Relaxed structures: In0.25Ga0.75Sb/AlSb on InP0.8125Sb0.1875(001)

Each layer is strained to the substrate's lattice, and an alloy is one quasirandom cell.

Bulk In0.25Ga0.75Sb, strained in its (001) plane (12 Ga, 4 In and 16 Sb atoms), relaxed in r2SCAN+rVV10:
32
Lattice="8.4924 0 0 0 8.4924 0 0 0 12.8155" pbc="T T T"
Ga 4.301 4.267 0.774
Ga 8.427 4.275 0.763
Ga 4.322 8.467 0.783
In 8.437 8.469 0.779
Sb 2.113 4.249 2.216
Sb 2.221 8.49 2.311
Sb 6.367 4.264 2.431
Sb 6.292 8.482 2.527
Ga 6.353 2.148 4.042
In 2.133 2.151 4.02
In 2.133 6.342 4.024
Ga 6.353 6.349 4.04
Sb 4.324 2.136 5.708
Sb 8.409 2.125 5.688
Sb 4.338 6.355 5.689
Sb 8.395 6.367 5.669
Ga 4.29 4.258 7.235
Ga 8.44 4.258 7.237
Ga 4.293 8.479 7.235
Ga 8.442 8.479 7.235
Sb 2.132 4.324 8.711
Sb 2.124 8.41 8.73
Sb 6.351 4.244 8.837
Sb 6.366 0.002 8.857
In 2.148 2.133 10.396
Ga 6.346 2.137 10.393
Ga 2.149 6.353 10.377
Ga 6.353 6.356 10.385
Sb 8.484 6.29 11.895
Sb 8.39 2.209 11.991
Sb 4.268 6.369 11.986
Sb 4.351 2.118 12.081

Bulk AlSb, strained in its (001) plane (AlSb), relaxed in r2SCAN+rVV10:
{"group": "I-4m2", "cell": {"a": 4.246, "c": 6.319}, "sites": [["Al", "2a", 0, 0, 0], ["Sb", "2d", 0, 0.5, 0.75]]}

A superlattice of the two layers (24 Al, 17 Ga, 7 In and 48 Sb atoms), relaxed in r2SCAN:
96
Lattice="8.4924 0 0 0 8.4924 0 0 0 38.1811" pbc="T T T"
Ga 4.309 0.004 0.791
In 8.445 0.004 0.782
Ga 4.288 4.242 0.789
Ga 8.438 4.242 0.773
Sb 2.111 4.245 2.237
Sb 2.218 0 2.327
Sb 6.367 4.233 2.425
Sb 6.291 0.012 2.517
In 2.129 2.149 4.033
In 2.13 6.342 4.033
Ga 6.352 6.346 4.009
Ga 6.35 2.145 4.06
Sb 4.32 2.135 5.716
Sb 8.408 2.123 5.698
Sb 4.346 6.354 5.679
Sb 8.384 6.365 5.661
Ga 4.292 4.261 7.233
Ga 8.439 4.26 7.234
Ga 4.294 8.473 7.231
Ga 8.44 8.473 7.232
Sb 2.132 4.322 8.706
Sb 2.123 8.406 8.723
Sb 6.352 4.244 8.834
Sb 6.365 0 8.851
In 2.145 2.128 10.392
Ga 6.347 2.134 10.386
Ga 2.149 6.351 10.368
Ga 6.354 6.356 10.378
Sb 8.485 6.293 11.886
Sb 8.387 2.206 11.987
Sb 4.268 6.369 11.971
Sb 4.352 2.117 12.071
Ga 4.301 4.271 13.573
Ga 8.423 4.279 13.565
Ga 4.325 8.463 13.584
In 8.437 8.465 13.593
Sb 2.113 4.252 15.008
Sb 2.229 8.491 15.114
Sb 6.362 4.276 15.231
Sb 6.288 8.469 15.334
In 2.139 2.159 16.809
Ga 6.347 2.152 16.817
In 2.138 6.339 16.818
Ga 6.343 6.345 16.868
Sb 8.402 2.129 18.453
Sb 4.331 2.151 18.496
Sb 4.318 6.345 18.519
Sb 8.411 6.366 18.475
Al 4.277 0.008 20.039
Al 8.456 0.007 20.03
Al 8.457 4.242 20.039
Al 4.279 4.242 20.091
Sb 2.118 0.006 21.578
Sb 2.108 4.243 21.599
Sb 6.37 0.004 21.65
Sb 6.382 4.245 21.673
Al 2.118 2.119 23.178
Al 6.372 2.119 23.228
Al 2.119 6.375 23.17
Al 6.372 6.376 23.223
Sb 0.013 2.121 24.779
Sb 4.233 2.123 24.773
Sb 0.014 6.373 24.774
Sb 4.232 6.371 24.769
Al 0.006 0 26.349
Al 4.241 0 26.348
Al 0.006 4.248 26.348
Al 4.24 4.248 26.347
Sb 2.121 0 27.923
Sb 6.372 0 27.916
Sb 2.122 4.247 27.927
Sb 6.37 4.248 27.92
Al 2.119 2.12 29.495
Al 6.375 2.121 29.497
Al 2.119 6.373 29.495
Al 6.375 6.373 29.497
Sb 0.005 2.122 31.08
Sb 4.243 2.111 31.059
Sb 0.005 6.372 31.08
Sb 4.244 6.383 31.059
Al 4.238 4.247 32.605
Al 0.012 0 32.662
Al 4.238 0 32.653
Al 0.013 4.247 32.655
Sb 6.367 0 34.218
Sb 2.152 4.248 34.219
Sb 6.346 4.247 34.176
Sb 2.129 8.491 34.258
Al 2.152 2.141 35.819
Al 6.348 2.142 35.763
Al 2.152 6.352 35.826
Al 6.348 6.351 35.766
Sb 8.469 2.21 37.306
Sb 8.467 6.284 37.314
Sb 4.28 2.123 37.406
Sb 4.282 6.369 37.413
